Relaxed structures: Pm-3m SrTl(100) on Fm-3m TaN(100)

5 cells of SrTl(100) on 9 of TaN(100), with [02-1] along [011]; the film is strained by +3.2% and +3.2% in the plane and −2.9% along its normal. The learned potential PET-MAD placed the film on the substrate, for up to three pairs of terminations. DFT then relaxed up to 6 Å on each side of the interface, with the rest of the substrate held and the rest of the film rigid, and the same atoms of each slab alone.

The interface (54 N, 15 Sr, 54 Ta and 15 Tl atoms), relaxed in r2SCAN+rVV10:
138
Lattice="9.3095 0 0 0 9.3095 0 0 0 38.4" pbc="T T F"
N 2.826 3.003 7.513
N 5.929 3.003 7.513
N 9.032 3.003 7.513
N 2.826 6.106 7.513
N 5.929 6.106 7.513
N 9.032 6.106 7.513
N 2.826 9.209 7.513
N 5.929 9.209 7.513
N 9.032 9.209 7.513
Ta 1.272 1.448 7.875
Ta 4.376 1.448 7.875
Ta 7.479 1.448 7.875
Ta 1.272 4.551 7.875
Ta 4.376 4.551 7.875
Ta 7.479 4.551 7.875
Ta 1.272 7.654 7.875
Ta 4.376 7.654 7.875
Ta 7.479 7.654 7.875
Ta 2.865 3.025 9.8
Ta 5.969 3.025 9.8
Ta 9.072 3.025 9.8
Ta 2.865 6.128 9.8
Ta 5.969 6.128 9.8
Ta 9.072 6.128 9.8
Ta 2.865 9.231 9.8
Ta 5.969 9.231 9.8
Ta 9.072 9.231 9.8
N 1.314 1.476 10.051
N 4.418 1.476 10.051
N 7.521 1.476 10.051
N 1.314 4.58 10.051
N 4.418 4.58 10.051
N 7.521 4.58 10.051
N 1.314 7.683 10.051
N 4.418 7.683 10.051
N 7.521 7.683 10.051
N 2.802 3.011 12.055
N 5.905 3.011 12.055
N 9.009 3.011 12.055
N 2.802 6.114 12.055
N 5.905 6.114 12.055
N 9.009 6.114 12.055
N 2.802 9.217 12.055
N 5.905 9.217 12.055
N 9.009 9.217 12.055
Ta 1.259 1.462 12.266
Ta 4.362 1.462 12.266
Ta 7.465 1.462 12.266
Ta 1.259 4.565 12.266
Ta 4.362 4.565 12.266
Ta 7.465 4.565 12.266
Ta 1.259 7.668 12.266
Ta 4.362 7.668 12.266
Ta 7.465 7.668 12.266
Ta 3.074 0.18 14.237
Ta 6.188 0.18 14.218
Ta 9.302 0.195 14.231
Ta 0.006 3.257 14.239
Ta 3.091 3.281 14.248
Ta 6.178 3.296 14.228
Ta 0 6.349 14.219
Ta 3.104 6.37 14.243
Ta 6.172 6.375 14.249
N 7.747 7.928 14.448
N 4.625 1.718 14.536
N 7.729 1.733 14.514
N 7.747 4.808 14.509
N 1.526 7.915 14.52
N 4.622 7.94 14.535
N 1.542 1.717 14.594
N 1.544 4.811 14.565
N 4.62 4.819 14.6
N 6.22 0.076 16.467
N 9.23 0.109 16.525
N 6.084 3.239 16.491
N 6.167 6.335 16.506
N 9.177 6.271 16.483
N 3.064 0.121 16.611
N 3.038 3.222 16.644
N 9.207 3.216 16.556
N 3.048 6.377 16.552
Ta 7.758 7.825 16.64
Ta 7.621 1.657 16.733
Ta 7.59 4.702 16.73
Ta 1.468 7.839 16.742
Ta 4.681 1.644 16.754
Ta 1.456 1.659 16.837
Ta 1.425 4.842 16.805
Ta 4.658 7.904 16.782
Ta 4.546 4.818 16.854
Ta 6.013 0.055 18.743
Ta 0.075 6.441 18.725
N 7.73 7.925 18.698
Ta 2.877 0.167 18.816
Ta 9.252 0.34 18.774
Ta 3.091 3.234 18.82
Ta 6.236 3.239 18.775
Ta 0.086 3.308 18.781
N 7.787 4.877 18.844
Ta 6.079 6.306 18.779
N 4.587 1.677 18.92
N 7.684 1.713 18.925
Ta 3.181 6.253 18.858
N 1.526 7.921 18.938
N 4.477 7.916 18.974
N 1.569 4.812 19.06
N 1.528 1.788 19.177
N 4.654 4.703 19.225
Tl 4.364 1.358 21.398
Tl 7.89 3.545 21.412
Tl 1.742 5.754 21.527
Tl 6.382 7.602 21.455
Tl 0.138 8.669 21.58
Sr 4.833 4.633 22.092
Sr 1.442 2.393 22.628
Sr 3.213 8.142 23.105
Sr 6.949 0.885 23.267
Sr 8.54 6.147 23.44
Tl 2.337 5.165 24.91
Tl 4.039 1.758 24.997
Tl 5.777 7.087 24.994
Tl 0.437 9.094 24.96
Tl 7.745 3.472 25.143
Sr 6.853 0.671 26.943
Sr 1.267 2.533 26.943
Sr 4.991 4.395 26.943
Sr 8.714 6.257 26.943
Sr 3.129 8.118 26.943
Tl 4.059 1.602 29.024
Tl 7.783 3.464 29.024
Tl 2.197 5.326 29.024
Tl 5.921 7.188 29.024
Tl 0.335 9.05 29.024
Sr 6.85 0.668 30.786
Sr 1.264 2.53 30.786
Sr 4.988 4.391 30.786
Sr 8.712 6.253 30.786
Sr 3.126 8.115 30.786

The strained slab of Pm-3m SrTl(100) alone (15 Sr and 15 Tl atoms), relaxed in r2SCAN+rVV10:
30
Lattice="9.3095 0 0 0 9.3095 0 0 0 23.04" pbc="T T F"
Tl 5.56 7.165 6.681
Tl 8.068 3.513 6.83
Tl 0.166 0.282 6.857
Tl 3.412 1.608 6.902
Tl 2.07 4.965 6.892
Sr 6.561 0.718 8.614
Sr 8.509 6.404 8.613
Sr 4.895 4.393 8.674
Sr 2.876 8.075 8.684
Sr 1.063 2.599 9.033
Tl 3.907 1.605 10.64
Tl 7.534 3.53 10.644
Tl 2.009 5.421 10.65
Tl 5.716 7.236 10.575
Tl 0.079 9.048 10.635
Sr 6.641 0.713 12.567
Sr 1.055 2.575 12.567
Sr 4.779 4.437 12.567
Sr 8.503 6.299 12.567
Sr 2.917 8.161 12.567
Tl 3.847 1.645 14.649
Tl 7.571 3.507 14.649
Tl 1.985 5.369 14.649
Tl 5.709 7.231 14.649
Tl 0.123 9.092 14.649
Sr 6.638 0.71 16.41
Sr 1.053 2.572 16.41
Sr 4.777 4.434 16.41
Sr 8.5 6.296 16.41
Sr 2.915 8.158 16.41

The interface (54 N, 15 Sr, 54 Ta and 15 Tl atoms), relaxed in r2SCAN+rVV10:
138
Lattice="9.3095 0 0 0 9.3095 0 0 0 38.4" pbc="T T F"
N 2.826 3.003 7.346
N 5.929 3.003 7.346
N 9.032 3.003 7.346
N 2.826 6.106 7.346
N 5.929 6.106 7.346
N 9.032 6.106 7.346
N 2.826 9.209 7.346
N 5.929 9.209 7.346
N 9.032 9.209 7.346
Ta 1.272 1.448 7.707
Ta 4.376 1.448 7.707
Ta 7.479 1.448 7.707
Ta 1.272 4.551 7.707
Ta 4.376 4.551 7.707
Ta 7.479 4.551 7.707
Ta 1.272 7.654 7.707
Ta 4.376 7.654 7.707
Ta 7.479 7.654 7.707
Ta 2.865 3.025 9.632
Ta 5.969 3.025 9.632
Ta 9.072 3.025 9.632
Ta 2.865 6.128 9.632
Ta 5.969 6.128 9.632
Ta 9.072 6.128 9.632
Ta 2.865 9.231 9.632
Ta 5.969 9.231 9.632
Ta 9.072 9.231 9.632
N 1.314 1.476 9.883
N 4.418 1.476 9.883
N 7.521 1.476 9.883
N 1.314 4.58 9.883
N 4.418 4.58 9.883
N 7.521 4.58 9.883
N 1.314 7.683 9.883
N 4.418 7.683 9.883
N 7.521 7.683 9.883
N 2.802 3.011 11.887
N 5.905 3.011 11.887
N 9.009 3.011 11.887
N 2.802 6.114 11.887
N 5.905 6.114 11.887
N 9.009 6.114 11.887
N 2.802 9.217 11.887
N 5.905 9.217 11.887
N 9.009 9.217 11.887
Ta 1.259 1.462 12.098
Ta 4.362 1.462 12.098
Ta 7.465 1.462 12.098
Ta 1.259 4.565 12.098
Ta 4.362 4.565 12.098
Ta 7.465 4.565 12.098
Ta 1.259 7.668 12.098
Ta 4.362 7.668 12.098
Ta 7.465 7.668 12.098
Ta 3.087 0.181 14.061
Ta 6.184 0.177 14.059
Ta 9.305 0.17 14.056
Ta 3.089 3.269 14.066
Ta 6.191 3.274 14.06
Ta 9.291 3.273 14.062
Ta 3.096 6.368 14.061
Ta 6.185 6.378 14.059
Ta 9.307 6.369 14.054
N 7.741 7.923 14.331
N 1.527 1.715 14.399
N 4.631 1.715 14.406
N 7.732 1.716 14.376
N 1.531 4.809 14.39
N 4.63 4.817 14.391
N 7.735 4.817 14.38
N 1.536 7.919 14.375
N 4.625 7.925 14.378
N 6.128 0.074 16.341
N 9.193 0.11 16.327
N 6.129 6.324 16.338
N 9.223 6.331 16.339
N 3.036 0.1 16.407
N 3.047 3.202 16.373
N 6.146 3.228 16.399
N 9.213 3.205 16.4
N 3.005 6.332 16.384
Ta 7.645 7.854 16.517
Ta 1.463 1.647 16.607
Ta 4.608 1.634 16.62
Ta 7.674 1.663 16.592
Ta 1.457 4.786 16.595
Ta 4.606 4.778 16.593
Ta 7.683 4.772 16.599
Ta 1.456 7.868 16.587
Ta 4.559 7.861 16.598
Ta 0.03 0.095 18.478
Ta 6.196 0.214 18.512
Ta 3.012 3.313 18.485
Ta 6.151 6.329 18.521
Ta 9.23 6.343 18.511
Ta 3.033 0.225 18.609
Ta 6.085 3.207 18.59
Ta 0.042 3.289 18.585
Ta 3.159 6.266 18.564
N 7.709 7.92 18.736
N 7.777 1.706 18.869
N 7.695 4.771 18.891
N 1.552 7.853 18.867
N 4.626 7.94 18.863
N 1.502 1.719 19
N 4.564 1.723 19
N 4.63 4.758 18.997
N 1.519 4.86 18.969
Sr 8.684 1.302 21.466
Sr 3.662 2.699 21.543
Sr 7.252 4.857 21.524
Sr 1.481 6.824 21.462
Sr 5.074 8.258 21.487
Tl 2.317 0.197 23.316
Tl 0.766 3.858 23.268
Tl 4.209 5.609 23.389
Tl 8.04 7.706 23.364
Tl 6.165 1.956 23.522
Sr 8.972 1.111 25.323
Sr 7.114 4.816 25.275
Sr 1.486 6.661 25.299
Sr 5.185 8.485 25.284
Sr 3.361 2.909 25.355
Tl 2.43 0.143 27.204
Tl 6.154 2.005 27.204
Tl 0.568 3.867 27.204
Tl 4.292 5.729 27.204
Tl 8.015 7.591 27.204
Sr 8.946 1.07 29.119
Sr 3.36 2.932 29.119
Sr 7.084 4.794 29.119
Sr 1.498 6.656 29.119
Sr 5.222 8.518 29.119
Tl 2.43 0.135 30.948
Tl 6.154 1.996 30.948
Tl 0.568 3.858 30.948
Tl 4.292 5.72 30.948
Tl 8.016 7.582 30.948

The strained slab of Pm-3m SrTl(100) alone (15 Sr and 15 Tl atoms), relaxed in r2SCAN+rVV10:
30
Lattice="9.3095 0 0 0 9.3095 0 0 0 23.04" pbc="T T F"
Sr 8.564 1.111 6.846
Sr 2.977 2.977 6.845
Sr 6.703 4.835 6.843
Sr 1.116 6.699 6.847
Sr 4.839 8.561 6.843
Tl 2.049 0.183 8.624
Tl 5.77 2.045 8.621
Tl 0.184 3.905 8.624
Tl 3.912 5.769 8.622
Tl 7.63 7.628 8.624
Sr 8.564 1.113 10.659
Sr 2.979 2.976 10.659
Sr 6.702 4.836 10.659
Sr 1.117 6.699 10.659
Sr 4.84 8.562 10.659
Tl 2.048 0.183 12.591
Tl 5.772 2.045 12.591
Tl 0.186 3.907 12.591
Tl 3.91 5.769 12.591
Tl 7.634 7.631 12.591
Sr 8.564 1.111 14.506
Sr 2.978 2.973 14.506
Sr 6.702 4.835 14.506
Sr 1.116 6.697 14.506
Sr 4.84 8.558 14.506
Tl 2.048 0.175 16.335
Tl 5.772 2.037 16.335
Tl 0.187 3.899 16.335
Tl 3.91 5.761 16.335
Tl 7.634 7.622 16.335
